Relaxed structures: Pnma ThSe2(001) on P3121 BeF2(10-10)

2 cells of ThSe2(001) on 3 of BeF2(10-10), with [010] along [1-210]; the film is strained by +4.1% and +0.4% in the plane and −1.8% along its normal. The learned potential PET-MAD placed the film on the substrate, for up to three pairs of terminations. DFT then relaxed up to 6 Å on each side of the interface, with the rest of the substrate held and the rest of the film rigid, and the same atoms of each slab alone.

The interface (45 Be, 90 F, 40 Se and 20 Th atoms), relaxed in r2SCAN+rVV10:
195
Lattice="4.6128 0 0 0 15.2799 0 0 0 56" pbc="T T F"
F 1.142 1.489 7.155
F 1.142 6.582 7.155
F 1.142 11.675 7.155
F 2.245 4.191 7.306
F 2.245 9.285 7.306
F 2.245 14.378 7.306
Be 1.271 0.248 7.877
Be 1.271 5.341 7.877
Be 1.271 10.434 7.877
Be 3.41 3.613 8.005
Be 3.41 8.706 8.005
Be 3.41 13.799 8.005
F 4.559 4.516 8.127
F 4.559 9.609 8.127
F 4.559 14.703 8.127
F 3.411 2.386 8.842
F 3.411 7.479 8.842
F 3.411 12.572 8.842
F 1.821 0.474 9.36
F 1.821 5.567 9.36
F 1.821 10.66 9.36
Be 2.519 1.706 9.931
Be 2.519 6.799 9.931
Be 2.519 11.892 9.931
F 1.559 2.815 10.425
F 1.559 7.909 10.425
F 1.559 13.002 10.425
F 3.404 1.203 11.099
F 3.404 6.297 11.099
F 3.404 11.39 11.099
F 4.234 3.95 11.555
F 4.234 9.044 11.555
F 4.234 14.137 11.555
Be 1.049 3.393 11.764
Be 1.049 8.487 11.764
Be 1.049 13.58 11.764
Be 3.36 0.018 12.101
Be 3.36 5.111 12.101
Be 3.36 10.205 12.101
F 1.926 4.562 12.3
F 1.926 9.655 12.3
F 1.926 14.748 12.3
F 1.082 2.229 12.787
F 1.082 7.323 12.787
F 1.082 12.416 12.787
F 3.911 0.531 13.446
F 3.911 5.625 13.446
F 3.911 10.718 13.446
Be 0.197 1.698 13.933
Be 0.197 6.791 13.933
Be 0.197 11.884 13.933
F 3.911 2.864 14.42
F 3.911 7.957 14.42
F 3.911 13.051 14.42
F 1.082 1.166 15.079
F 1.082 6.26 15.079
F 1.082 11.353 15.079
F 1.926 3.927 15.566
F 1.926 9.02 15.566
F 1.926 14.114 15.566
Be 3.361 3.396 15.76
Be 3.361 8.489 15.76
Be 3.361 13.582 15.76
Be 1.055 0 16.101
Be 1.055 5.093 16.101
Be 1.055 10.187 16.101
F 4.232 4.562 16.295
F 4.232 9.655 16.295
F 4.232 14.748 16.295
F 3.389 2.229 16.782
F 3.389 7.323 16.782
F 3.389 12.416 16.782
F 1.605 0.531 17.441
F 1.605 5.625 17.441
F 1.605 10.718 17.441
Be 2.503 1.698 17.928
Be 2.503 6.791 17.928
Be 2.503 11.884 17.928
F 1.605 2.864 18.415
F 1.605 7.957 18.415
F 1.605 13.051 18.415
F 3.389 1.166 19.074
F 3.389 6.26 19.074
F 3.389 11.353 19.074
F 4.232 3.927 19.561
F 4.232 9.02 19.561
F 4.232 14.114 19.561
Be 1.055 3.396 19.755
Be 1.055 8.489 19.755
Be 1.055 13.582 19.755
Be 3.361 0 20.095
Be 3.361 5.093 20.095
Be 3.361 10.187 20.095
F 1.926 4.562 20.29
F 1.926 9.655 20.29
F 1.926 14.748 20.29
F 1.082 2.229 20.777
F 1.082 7.323 20.777
F 1.082 12.416 20.777
F 3.923 0.538 21.436
F 3.933 5.581 21.435
F 3.893 10.741 21.426
Be 0.209 6.764 21.896
Be 0.268 1.635 21.968
Be 0.255 11.835 21.952
F 3.894 7.858 22.43
F 4.027 2.829 22.542
F 4.079 12.979 22.639
F 1.233 11.13 22.906
F 1.157 6.233 22.985
F 1.161 1.059 23.082
F 1.915 3.915 23.425
F 1.928 8.755 23.634
Be 3.343 3.412 23.768
Be 3.412 8.391 23.804
F 2.15 14.133 23.855
Be 1.127 5.099 24.001
Be 1.108 10.034 23.99
Be 3.563 13.522 24.015
F 4.239 9.627 24.161
Be 1.227 0.029 24.291
F 4.184 4.77 24.254
F 4.448 14.687 24.507
F 3.694 7.267 24.876
F 3.302 2.497 24.953
F 3.572 12.314 24.994
F 1.859 5.615 25.264
F 1.688 10.583 25.262
Be 3.341 5.941 25.516
F 1.667 0.794 25.554
Be 2.598 11.601 25.971
Be 2.233 2.143 26.082
F 1.183 3.273 26.181
F 1.631 12.675 26.516
F 3.923 5.38 26.737
Se 3.409 10.426 27.715
Se 3.237 2.393 28.055
Th 0.906 4.324 28.447
Se 1.043 7.359 28.597
Th 1.019 12.082 28.691
Se 0.911 15.015 28.735
Se 3.244 5.208 30.043
Se 3.307 12.924 30.175
Th 3.183 0.535 30.426
Th 3.355 8.085 30.382
Se 0.899 2.678 30.933
Se 1.018 10.17 30.914
Se 0.944 6.423 32.401
Se 0.995 14.029 32.473
Th 3.276 4.306 32.861
Th 3.276 11.946 32.861
Se 3.277 1.317 33.269
Se 3.277 8.957 33.269
Se 0.969 3.444 34.514
Se 0.969 11.084 34.514
Th 0.97 0.455 34.93
Th 0.97 8.095 34.93
Se 3.275 5.998 35.357
Se 3.275 13.638 35.357
Se 3.277 2.179 36.889
Se 3.277 9.819 36.889
Th 0.972 4.28 37.318
Th 0.972 11.92 37.318
Se 0.97 7.264 37.736
Se 0.97 14.905 37.736
Se 3.279 5.137 38.979
Se 3.279 12.777 38.979
Th 3.276 0.492 39.386
Th 3.276 8.132 39.386
Se 0.971 2.586 39.818
Se 0.971 10.226 39.818
Se 0.97 6.405 41.356
Se 0.97 14.045 41.356
Th 3.276 4.306 41.786
Th 3.276 11.946 41.786
Se 3.277 1.317 42.195
Se 3.277 8.957 42.195
Se 0.969 3.444 43.439
Se 0.969 11.084 43.439
Th 0.97 0.455 43.855
Th 0.97 8.095 43.855
Se 3.274 6.021 44.278
Se 3.274 13.661 44.278
Se 3.273 2.235 45.741
Se 3.273 9.875 45.741
Th 0.965 4.236 46.452
Th 0.965 11.876 46.452
Se 0.965 7.143 46.591
Se 0.965 14.782 46.591
Th 3.267 0.542 48.004
Th 3.267 8.182 48.004
Se 3.273 5.109 48.168
Se 3.273 12.749 48.168
Se 0.963 2.125 48.907
Se 0.963 9.765 48.907

The strained slab of Pnma ThSe2(001) alone (40 Se and 20 Th atoms), relaxed in r2SCAN+rVV10:
60
Lattice="4.6128 0 0 0 15.2799 0 0 0 34.56" pbc="T T F"
Se 1.374 4.187 6.824
Se 1.375 11.827 6.824
Se 3.682 1.187 7.52
Se 3.683 8.827 7.52
Th 3.68 5.817 7.632
Th 3.681 13.457 7.632
Se 1.374 6.831 9.064
Se 1.375 14.471 9.064
Th 1.376 2.098 9.225
Th 1.378 9.738 9.225
Se 3.681 4.112 9.905
Se 3.682 11.752 9.905
Se 3.68 0.318 11.371
Se 3.679 7.958 11.371
Th 1.373 5.876 11.79
Th 1.373 13.516 11.79
Se 1.374 2.887 12.198
Se 1.374 10.527 12.198
Se 3.679 5.014 13.443
Se 3.679 12.654 13.443
Th 3.68 2.025 13.859
Th 3.68 9.665 13.859
Se 1.373 7.568 14.287
Se 1.373 15.208 14.287
Se 1.374 3.748 15.818
Se 1.374 11.388 15.818
Th 3.682 5.85 16.247
Th 3.682 13.49 16.247
Se 3.68 1.194 16.665
Se 3.68 8.834 16.665
Se 1.377 6.707 17.908
Se 1.377 14.347 17.908
Th 1.374 2.062 18.315
Th 1.374 9.701 18.315
Se 3.682 4.156 18.747
Se 3.682 11.796 18.747
Se 3.68 0.335 20.285
Se 3.68 7.974 20.285
Th 1.373 5.876 20.715
Th 1.373 13.516 20.715
Se 1.374 2.887 21.124
Se 1.374 10.527 21.124
Se 3.679 5.014 22.368
Se 3.679 12.654 22.368
Th 3.68 2.025 22.785
Th 3.68 9.665 22.785
Se 1.371 7.591 23.207
Se 1.371 15.231 23.207
Se 1.37 3.805 24.67
Se 1.37 11.445 24.67
Th 3.675 5.805 25.381
Th 3.675 13.445 25.381
Se 3.675 1.072 25.52
Se 3.675 8.712 25.52
Th 1.364 2.111 26.933
Th 1.364 9.752 26.933
Se 1.37 6.678 27.097
Se 1.37 14.318 27.097
Se 3.673 3.695 27.836
Se 3.673 11.335 27.836

The interface (45 Be, 90 F, 40 Se and 20 Th atoms), relaxed in r2SCAN+rVV10:
195
Lattice="4.6128 0 0 0 15.2799 0 0 0 56" pbc="T T F"
F 3.949 0.493 6.869
F 3.949 5.586 6.869
F 3.949 10.679 6.869
Be 4.519 1.45 7.721
Be 4.519 6.543 7.721
Be 4.519 11.636 7.721
F 3.923 2.797 8.052
F 3.923 7.89 8.052
F 3.923 12.983 8.052
F 1.081 1.13 8.639
F 1.081 6.223 8.639
F 1.081 11.317 8.639
F 1.969 3.918 9.192
F 1.969 9.011 9.192
F 1.969 14.104 9.192
Be 3.399 3.399 9.377
Be 3.399 8.493 9.377
Be 3.399 13.586 9.377
Be 1.102 5.08 9.695
Be 1.102 10.173 9.695
Be 1.102 15.266 9.695
F 4.274 4.565 9.889
F 4.274 9.658 9.889
F 4.274 14.751 9.889
F 3.427 2.254 10.429
F 3.427 7.347 10.429
F 3.427 12.441 10.429
F 1.631 0.557 11.023
F 1.631 5.651 11.023
F 1.631 10.744 11.023
Be 2.517 1.712 11.557
Be 2.517 6.806 11.557
Be 2.517 11.899 11.557
F 1.604 2.866 12.044
F 1.604 7.959 12.044
F 1.604 13.053 12.044
F 3.389 1.166 12.708
F 3.389 6.26 12.708
F 3.389 11.353 12.708
F 4.232 3.927 13.195
F 4.232 9.02 13.195
F 4.232 14.114 13.195
Be 1.055 3.396 13.389
Be 1.055 8.489 13.389
Be 1.055 13.582 13.389
Be 3.361 0 13.729
Be 3.361 5.093 13.729
Be 3.361 10.187 13.729
F 1.926 4.562 13.923
F 1.926 9.655 13.923
F 1.926 14.748 13.923
F 1.082 2.229 14.411
F 1.082 7.323 14.411
F 1.082 12.416 14.411
F 3.911 0.531 15.069
F 3.911 5.625 15.069
F 3.911 10.718 15.069
Be 0.197 1.698 15.556
Be 0.197 6.791 15.556
Be 0.197 11.884 15.556
F 3.911 2.864 16.044
F 3.911 7.957 16.044
F 3.911 13.051 16.044
F 1.082 1.166 16.702
F 1.082 6.26 16.702
F 1.082 11.353 16.702
F 1.926 3.927 17.19
F 1.926 9.02 17.19
F 1.926 14.114 17.19
Be 3.361 3.396 17.384
Be 3.361 8.489 17.384
Be 3.361 13.582 17.384
Be 1.055 0 17.724
Be 1.055 5.093 17.724
Be 1.055 10.187 17.724
F 4.232 4.562 17.918
F 4.232 9.655 17.918
F 4.232 14.748 17.918
F 3.389 2.229 18.405
F 3.389 7.323 18.405
F 3.389 12.416 18.405
F 1.605 0.531 19.064
F 1.605 5.625 19.064
F 1.605 10.718 19.064
Be 2.503 1.698 19.551
Be 2.503 6.791 19.551
Be 2.503 11.884 19.551
F 1.605 2.864 20.038
F 1.605 7.957 20.038
F 1.605 13.051 20.038
F 3.389 1.166 20.697
F 3.389 6.26 20.697
F 3.389 11.353 20.697
F 4.202 13.981 21.115
F 4.205 3.967 21.177
Be 1.025 3.431 21.346
F 4.385 9.147 21.331
Be 1.05 13.527 21.387
Be 1.156 8.49 21.459
Be 3.354 15.188 21.604
Be 3.335 5.12 21.731
Be 3.457 10.289 21.827
F 1.899 14.737 21.847
F 1.899 4.587 21.893
F 2.086 9.601 22.024
F 0.998 2.251 22.318
F 1.221 12.374 22.436
F 1.079 7.336 22.519
F 4.009 0.348 22.893
F 3.846 5.689 23.072
F 3.93 10.98 23.151
Be 0.162 1.567 23.4
Be 0.15 6.801 23.662
Be 0.448 11.903 23.715
F 3.707 2.535 23.962
F 3.961 7.99 24.265
F 1.205 1.013 24.372
F 0.038 13.264 24.365
F 1.593 3.789 24.703
F 1.216 11.13 24.836
F 0.899 6.137 24.862
Be 2.933 3.149 25.154
F 3.341 15.204 25.268
Be 2.024 0.639 25.609
F 3.867 4.299 25.635
Be 0.744 4.755 25.562
Be 4.405 14.155 25.597
Be 3.909 8.455 25.767
F 2.995 9.712 25.888
Be 1.576 10.264 26.09
F 2.514 2.019 26.153
F 0.696 9 26.174
F 1.059 14.85 26.278
F 3.547 7.194 26.61
F 3.74 13.269 26.661
Se 1.337 4.587 27.747
Se 1.408 11.541 28.142
Th 3.646 6.11 28.722
Th 3.702 13.363 28.926
Se 3.696 1.143 28.95
Se 3.682 8.994 29.089
Se 1.351 6.774 30.4
Se 1.393 14.333 30.37
Th 1.374 1.955 30.699
Th 1.382 9.674 30.72
Se 3.657 4.078 31.033
Se 3.697 11.766 31.334
Se 3.686 0.311 32.697
Se 3.672 7.902 32.76
Th 1.374 5.83 33.148
Th 1.374 13.47 33.148
Se 1.375 2.841 33.556
Se 1.375 10.481 33.556
Se 3.679 4.969 34.8
Se 3.679 12.609 34.8
Th 3.681 1.979 35.217
Th 3.681 9.62 35.217
Se 1.373 7.523 35.644
Se 1.373 15.163 35.644
Se 1.375 3.703 37.176
Se 1.375 11.343 37.176
Th 3.683 5.804 37.605
Th 3.683 13.444 37.605
Se 3.681 1.149 38.022
Se 3.681 8.789 38.022
Se 1.377 6.662 39.265
Se 1.377 14.302 39.265
Th 1.374 2.016 39.672
Th 1.374 9.656 39.672
Se 3.682 4.111 40.105
Se 3.682 11.751 40.105
Se 3.681 0.289 41.643
Se 3.681 7.929 41.643
Th 1.374 5.83 42.073
Th 1.374 13.47 42.073
Se 1.375 2.841 42.481
Se 1.375 10.481 42.481
Se 3.679 4.969 43.726
Se 3.679 12.609 43.726
Th 3.681 1.979 44.142
Th 3.681 9.62 44.142
Se 1.372 7.545 44.565
Se 1.372 15.185 44.565
Se 1.371 3.76 46.028
Se 1.371 11.4 46.028
Th 3.676 5.76 46.739
Th 3.676 13.4 46.739
Se 3.675 1.027 46.877
Se 3.675 8.667 46.877
Th 1.365 2.066 48.291
Th 1.365 9.706 48.291
Se 1.371 6.633 48.455
Se 1.371 14.273 48.455
Se 3.674 3.65 49.193
Se 3.674 11.29 49.193
